Relaxed surfaces of MgPt2Ga2 (P-3m1)

Miller indices refer to the conventional cell with roughly a = 4.3 Å, c = 5.2 Å. A slab's termination, or an adsorbate's site, needn't be the most stable one. Unless it was free, the lattice is the bulk crystal's, which may come from another functional.

A (01-11) slab (6 Ga, 3 Mg and 6 Pt atoms), relaxed in r2SCAN:
15
Lattice="4.3598 0 0 -2.1799 6.3644 0 0 0 22.3676" pbc="T T F"
Ga 2.18 3.766 7.585
Mg 0 0.269 7.746
Pt 0 5.021 7.879
Pt 2.18 1.537 8.651
Ga 0 2.902 9.211
Ga 0 5.758 10.253
Pt 0 0.735 10.643
Mg 2.18 2.24 11.184
Pt 0 3.744 11.724
Ga 2.18 5.086 12.115
Ga 0 1.578 13.157
Pt 2.18 2.943 13.716
Pt 2.18 5.824 14.489
Mg 0 4.211 14.621
Ga 2.18 0.714 14.782

A (01-11) slab with OH added as an adsorbate (12 Ga, 1 H, 6 Mg, 1 O and 12 Pt atoms), relaxed in r2SCAN with the first 16 atoms held:
32
Lattice="2.1799 6.3644 0 -8.7196 0 0 0 0 22.3676" pbc="T T F"
Ga -6.54 3.766 6.335
Ga -2.18 3.766 6.335
Mg -4.36 0.269 6.496
Mg 0 0.269 6.496
Pt -4.36 5.021 6.629
Pt 0 5.021 6.629
Pt -6.54 1.537 7.401
Pt -2.18 1.537 7.401
Ga -4.36 2.902 7.961
Ga 0 2.902 7.961
Ga -4.36 5.758 9.003
Ga 0 5.758 9.003
Pt -4.36 0.735 9.393
Pt 0 0.735 9.393
Mg -6.54 2.24 9.934
Mg -2.18 2.24 9.934
Pt -4.362 3.727 10.482
Pt 0.007 3.709 10.467
Ga -6.541 5.014 10.735
Ga -2.184 5.032 10.738
Ga -4.339 1.593 11.914
Ga 0.004 1.582 11.902
Pt -6.483 2.936 12.542
Pt -2.219 2.997 12.502
Pt -6.617 5.752 13.05
Pt -2.088 5.765 13.06
Ga -6.512 0.643 13.495
Ga -2.156 0.73 13.464
Mg 0.014 4.108 13.452
Mg -4.347 4.173 13.753
O -4.388 5.763 15.053
H -5.179 5.905 15.59

A (01-11) slab with OH added as an adsorbate (12 Ga, 1 H, 6 Mg, 1 O and 12 Pt atoms), relaxed in r2SCAN with the first 16 atoms held:
32
Lattice="2.1799 6.3644 0 -8.7196 0 0 0 0 22.3676" pbc="T T F"
Ga -6.54 3.766 6.335
Ga -2.18 3.766 6.335
Mg -4.36 0.269 6.496
Mg 0 0.269 6.496
Pt -4.36 5.021 6.629
Pt 0 5.021 6.629
Pt -6.54 1.537 7.401
Pt -2.18 1.537 7.401
Ga -4.36 2.902 7.961
Ga 0 2.902 7.961
Ga -4.36 5.758 9.003
Ga 0 5.758 9.003
Pt -4.36 0.735 9.393
Pt 0 0.735 9.393
Mg -6.54 2.24 9.934
Mg -2.18 2.24 9.934
Pt -4.349 3.757 10.506
Pt -0.003 3.764 10.505
Ga -6.541 5.051 10.791
Ga -2.186 5.15 10.969
Ga -4.4 1.527 11.911
Ga 0.071 1.578 11.903
Pt -2.153 2.908 12.341
Pt -6.532 2.945 12.504
Pt -6.508 5.742 13.16
Ga -2.08 0.667 13.347
Mg -4.294 4.186 13.342
Pt -2.13 5.885 13.395
Ga -6.54 0.68 13.518
Mg 0.028 4.054 13.695
O -1.276 4.497 15.048
H -1.135 5.034 15.831

A (01-11) slab with O2H added as an adsorbate (12 Ga, 1 H, 6 Mg, 2 O and 12 Pt atoms), relaxed in r2SCAN with the first 16 atoms held:
33
Lattice="2.1799 6.3644 0 -8.7196 0 0 0 0 22.3676" pbc="T T F"
Ga -6.54 3.766 6.335
Ga -2.18 3.766 6.335
Mg -4.36 0.269 6.496
Mg 0 0.269 6.496
Pt -4.36 5.021 6.629
Pt 0 5.021 6.629
Pt -6.54 1.537 7.401
Pt -2.18 1.537 7.401
Ga -4.36 2.902 7.961
Ga 0 2.902 7.961
Ga -4.36 5.758 9.003
Ga 0 5.758 9.003
Pt -4.36 0.735 9.393
Pt 0 0.735 9.393
Mg -6.54 2.24 9.934
Mg -2.18 2.24 9.934
Pt -4.338 3.742 10.464
Pt -0.012 3.755 10.478
Ga -6.54 5.074 10.799
Ga -2.18 5.085 10.878
Ga -4.401 1.586 11.949
Ga 0.019 1.582 11.901
Pt -6.538 2.97 12.351
Pt -2.164 2.943 12.483
Pt -6.613 5.769 13.164
Pt -2.232 5.814 13.256
Ga -2.222 0.632 13.442
Mg -4.385 4.227 13.356
Ga -6.644 0.78 13.686
Mg 0.044 3.944 13.755
O 0.472 2.493 15.254
O -7.006 1.711 15.35
H -0.201 1.82 15.434

A (01-11) slab with O2H added as an adsorbate (12 Ga, 1 H, 6 Mg, 2 O and 12 Pt atoms), relaxed in r2SCAN with the first 16 atoms held:
33
Lattice="2.1799 6.3644 0 -8.7196 0 0 0 0 22.3676" pbc="T T F"
Ga -6.54 3.766 6.335
Ga -2.18 3.766 6.335
Mg -4.36 0.269 6.496
Mg 0 0.269 6.496
Pt -4.36 5.021 6.629
Pt 0 5.021 6.629
Pt -6.54 1.537 7.401
Pt -2.18 1.537 7.401
Ga -4.36 2.902 7.961
Ga 0 2.902 7.961
Ga -4.36 5.758 9.003
Ga 0 5.758 9.003
Pt -4.36 0.735 9.393
Pt 0 0.735 9.393
Mg -6.54 2.24 9.934
Mg -2.18 2.24 9.934
Pt 0.003 3.757 10.502
Pt -4.349 3.783 10.557
Ga -6.538 5.053 10.796
Ga -2.177 5.146 10.979
Ga 0.053 1.549 11.912
Ga -4.396 1.555 11.894
Pt -2.157 2.852 12.311
Pt -6.539 2.96 12.547
Pt -6.524 5.677 13.191
Ga -2.105 0.616 13.392
Pt -2.21 5.96 13.37
Ga -6.649 0.688 13.505
Mg -0.111 4.077 13.611
Mg -4.217 4.05 13.658
O -2.681 4.536 15.022
O -1.455 3.708 15.317
H -1.263 4.038 16.205

A (01-11) slab (12 Ga, 6 Mg and 12 Pt atoms), relaxed in r2SCAN with the first 16 atoms held:
30
Lattice="2.1799 6.3644 0 -8.7196 0 0 0 0 22.3676" pbc="T T F"
Ga -6.54 3.766 6.335
Ga -2.18 3.766 6.335
Mg -4.36 0.269 6.496
Mg 0 0.269 6.496
Pt -4.36 5.021 6.629
Pt 0 5.021 6.629
Pt -6.54 1.537 7.401
Pt -2.18 1.537 7.401
Ga -4.36 2.902 7.961
Ga 0 2.902 7.961
Ga -4.36 5.758 9.003
Ga 0 5.758 9.003
Pt -4.36 0.735 9.393
Pt 0 0.735 9.393
Mg -6.54 2.24 9.934
Mg -2.18 2.24 9.934
Pt -4.354 3.744 10.47
Pt 0.005 3.748 10.473
Ga -6.538 5.08 10.85
Ga -2.18 5.081 10.85
Ga -4.36 1.599 11.91
Ga -0.004 1.597 11.907
Pt -6.545 2.958 12.453
Pt -2.182 2.957 12.454
Pt -6.545 5.829 13.216
Pt -2.183 5.827 13.217
Mg -4.366 4.224 13.356
Mg -0.003 4.212 13.376
Ga -6.544 0.711 13.494
Ga -2.184 0.708 13.488
